Relaxed surfaces of HfTaC2 (R-3m)

Miller indices refer to the conventional cell with roughly a = 3.2 Å, c = 15.8 Å. A slab's termination, or an adsorbate's site, needn't be the most stable one. Unless it was free, the lattice is the bulk crystal's, which may come from another functional.

A (10-14) slab with CO added as an adsorbate (C17Hf8OTa8), relaxed in r2SCAN with the first 16 atoms held:
34
Lattice="6.4172 0 0 0 6.4336 0 0 0 21.8732" pbc="T T F"
C 0 3.306 6.247
C 3.209 3.306 6.247
Hf 1.604 1.631 6.336
Hf 4.813 1.631 6.336
C 0 6.407 6.272
C 3.209 6.407 6.272
Ta 1.604 4.858 6.437
Ta 4.813 4.858 6.437
C 1.604 1.595 8.523
C 4.813 1.595 8.523
C 1.604 4.876 8.486
C 4.813 4.876 8.486
Ta 0 0.05 8.601
Ta 3.209 0.05 8.601
Hf 0 3.206 8.592
Hf 3.209 3.206 8.592
C 3.209 0.042 10.834
Ta 1.584 1.606 10.785
Ta 4.833 1.606 10.784
C 0 3.191 10.843
Hf 1.589 4.842 10.79
Hf 4.828 4.842 10.79
C 0 0.039 10.855
C 3.209 3.193 10.893
Ta 3.209 3.209 12.942
Hf 0 0.008 13.034
Hf 3.209 0.002 13.022
Ta -0.001 3.212 13.01
C 1.615 1.653 13.104
C 4.802 1.653 13.104
C 1.617 4.774 13.129
C 4.8 4.773 13.129
C 0.007 3.234 15.24
O 0.013 3.232 16.376

A (10-14) slab with CO added as an adsorbate (C17Hf8OTa8), relaxed in r2SCAN with the first 16 atoms held:
34
Lattice="6.4172 0 0 0 6.4336 0 0 0 21.8732" pbc="T T F"
C 0 3.306 6.247
C 3.209 3.306 6.247
Hf 1.604 1.631 6.336
Hf 4.813 1.631 6.336
C 0 6.407 6.272
C 3.209 6.407 6.272
Ta 1.604 4.858 6.437
Ta 4.813 4.858 6.437
C 1.604 1.595 8.523
C 4.813 1.595 8.523
C 1.604 4.876 8.486
C 4.813 4.876 8.486
Ta 0 0.05 8.601
Ta 3.209 0.05 8.601
Hf 0 3.206 8.592
Hf 3.209 3.206 8.592
C 0 0.038 10.827
Ta 1.594 1.573 10.778
Ta 4.823 1.574 10.778
Hf 1.596 4.869 10.786
Hf 4.821 4.869 10.787
C 3.208 0.037 10.854
C 0 3.189 10.889
C 3.208 3.189 10.883
Ta 0 3.199 12.938
Ta 3.207 3.209 12.931
Hf 3.207 0.004 13.037
Hf -0.001 -0.001 13.101
C 1.608 1.665 13.104
C 4.807 1.666 13.104
C 1.612 4.75 13.129
C 4.802 4.749 13.129
C 6.367 6.227 15.426
O 6.326 6.086 16.55

A (10-14) slab with CO added as an adsorbate (C17Hf8OTa8), relaxed in r2SCAN with the first 16 atoms held:
34
Lattice="6.4172 0 0 0 6.4336 0 0 0 21.8732" pbc="T T F"
C 0 3.306 6.247
C 3.209 3.306 6.247
Hf 1.604 1.631 6.336
Hf 4.813 1.631 6.336
C 0 6.407 6.272
C 3.209 6.407 6.272
Ta 1.604 4.858 6.437
Ta 4.813 4.858 6.437
C 1.604 1.595 8.523
C 4.813 1.595 8.523
C 1.604 4.876 8.486
C 4.813 4.876 8.486
Ta 0 0.05 8.601
Ta 3.209 0.05 8.601
Hf 0 3.206 8.592
Hf 3.209 3.206 8.592
Ta 4.81 1.576 10.737
C 0.01 0.028 10.838
Ta 1.639 1.587 10.778
Hf 1.619 4.846 10.812
Hf 4.794 4.847 10.798
C 3.206 0.033 10.873
C 0.005 3.189 10.878
C 3.207 3.184 10.882
Ta 6.366 3.171 12.914
Hf 6.388 0.029 13.011
Ta 3.245 3.136 13.011
C 1.593 1.648 13.083
C 4.813 1.656 13.146
C 4.872 4.746 13.085
C 1.552 4.788 13.143
Hf 3.23 0.06 13.152
C 2.386 4.602 14.324
O 2.679 5.579 15.1
